Relaxed crystal structures

Ga8SbAs7 (P-42m), relaxed in r2SCAN+rVV10:
{"group": "P-42m", "cell": {"a": 5.705, "c": 11.405}, "sites": [["Ga", "4n", 0.2603, 0.2603, 0.1316], ["Ga", "4n", 0.2481, 0.2481, 0.6227], ["Sb", "1a", 0, 0, 0], ["As", "1b", 0.5, 0.5, 0.5], ["As", "1c", 0, 0, 0.5], ["As", "1d", 0.5, 0.5, 0], ["As", "4m", 0, 0.5, 0.2545]]}
